Relaxed structures from a DFT study of one Sc atom on free-standing graphene with a six-atom hole (one ring)

They can include metastable forms and reference structures, such as a clean host or a free molecule. Learned potentials proposed many of the starting structures, and made any amorphous part.

A slab (C66Sc), relaxed in r2SCAN+rVV10:
67
Lattice="14.7285 0 0 -7.3642 12.7552 0 0 0 14" pbc="T T F"
Sc 14.426 0.505 0.02
C 3.63 0.717 0.02
C 6.128 0.705 0.018
C 8.606 0.707 0.016
C 11.101 0.73 0.017
C 2.367 1.362 0.017
C 4.884 1.409 0.016
C 7.364 1.409 0.014
C 9.842 1.417 0.015
C 12.335 1.42 0.018
C -0.036 2.785 0.022
C 2.422 2.775 0.016
C 4.891 2.82 0.012
C 7.358 2.828 0.012
C 9.82 2.831 0.015
C 12.268 2.821 0.02
C -1.216 3.544 0.023
C 1.179 3.509 0.019
C 3.653 3.511 0.013
C 6.125 3.532 0.011
C 8.585 3.537 0.013
C 11.042 3.541 0.019
C 1.212 4.939 0.02
C 3.667 4.939 0.014
C 6.128 4.947 0.012
C -1.226 4.961 0.025
C 8.585 4.951 0.016
C 11.045 4.958 0.022
C -2.455 5.67 0.025
C -0.001 5.666 0.024
C 2.445 5.657 0.018
C 4.896 5.656 0.014
C 7.356 5.656 0.015
C 9.816 5.665 0.02
C -2.453 7.083 0.028
C 0.006 7.088 0.026
C 2.459 7.08 0.02
C 4.904 7.076 0.017
C 7.361 7.076 0.019
C 9.819 7.078 0.025
C -3.68 7.789 0.029
C -1.221 7.796 0.029
C 1.233 7.797 0.024
C 3.686 7.798 0.019
C 6.137 7.787 0.019
C 8.588 7.78 0.024
C -3.671 9.206 0.032
C -1.216 9.21 0.029
C 1.24 9.214 0.024
C 3.7 9.228 0.02
C 6.142 9.216 0.021
C 8.587 9.204 0.028
C 7.37 9.847 0.025
C -4.908 9.92 0.032
C -2.449 9.919 0.031
C 0.011 9.921 0.026
C 2.472 9.929 0.021
C 4.925 9.968 0.02
C -4.857 11.295 0.033
C -2.452 11.332 0.028
C 0.016 11.341 0.023
C 2.494 11.344 0.019
C 4.999 11.381 0.02
C -3.696 12.044 0.028
C -1.222 12.046 0.023
C 1.251 12.047 0.019
C 3.748 12.042 0.018

A slab (C66Sc), relaxed in r2SCAN+rVV10:
67
Lattice="14.7285 0 0 -7.3642 12.7552 0 0 0 14" pbc="T T F"
C 3.67 0.71 6.992
C 6.144 0.707 6.998
C 8.616 0.704 7.006
C 11.115 0.708 7.01
C 4.912 1.42 6.993
C 7.378 1.411 7.001
C 9.857 1.407 7.007
C 12.365 1.367 7.006
C 2.511 1.458 6.986
C 2.459 2.833 6.985
C 4.916 2.833 6.992
C 7.377 2.832 7.001
C 9.837 2.823 7.005
C 12.291 2.78 7.001
C 0.007 2.904 6.988
C -1.22 3.533 6.994
C 1.225 3.546 6.985
C 3.693 3.545 6.989
C 6.148 3.542 6.998
C 8.604 3.537 7.004
C 11.064 3.523 7.003
C -1.226 4.963 6.995
C 1.224 4.97 6.99
C 3.685 4.963 6.993
C 6.144 4.956 7.001
C 8.598 4.955 7.005
C 11.051 4.952 7.002
C -2.459 5.674 6.999
C -0.004 5.673 6.993
C 2.456 5.673 6.994
C 4.911 5.667 7
C 7.37 5.664 7.005
C 9.823 5.672 7.005
C -2.467 7.095 7.001
C -0.007 7.095 6.998
C 2.453 7.086 7
C 4.908 7.082 7.006
C 7.364 7.086 7.009
C 9.809 7.095 7.007
C -3.698 7.814 7.005
C -1.236 7.804 7
C 1.22 7.798 7.001
C 3.679 7.792 7.006
C 6.137 7.791 7.011
C 8.576 7.813 7.01
C -3.71 9.24 7.005
C -1.239 9.219 7.002
C 1.221 9.214 7.005
C 3.678 9.21 7.011
C 6.147 9.208 7.015
C 8.543 9.244 7.012
C -2.474 9.93 7.003
C -0.008 9.923 7.004
C 2.455 9.92 7.01
C 4.901 9.927 7.015
C -4.944 9.98 7.008
C 7.328 9.968 7.015
C -2.481 11.343 7.001
C 0 11.343 7.004
C 2.478 11.333 7.011
C 4.969 11.33 7.015
C -4.998 11.392 7.004
C -3.737 12.035 6.998
C -1.237 12.047 7.001
C 1.24 12.042 7.007
C 3.734 12.02 7.013
Sc 7.072 12.25 7.01
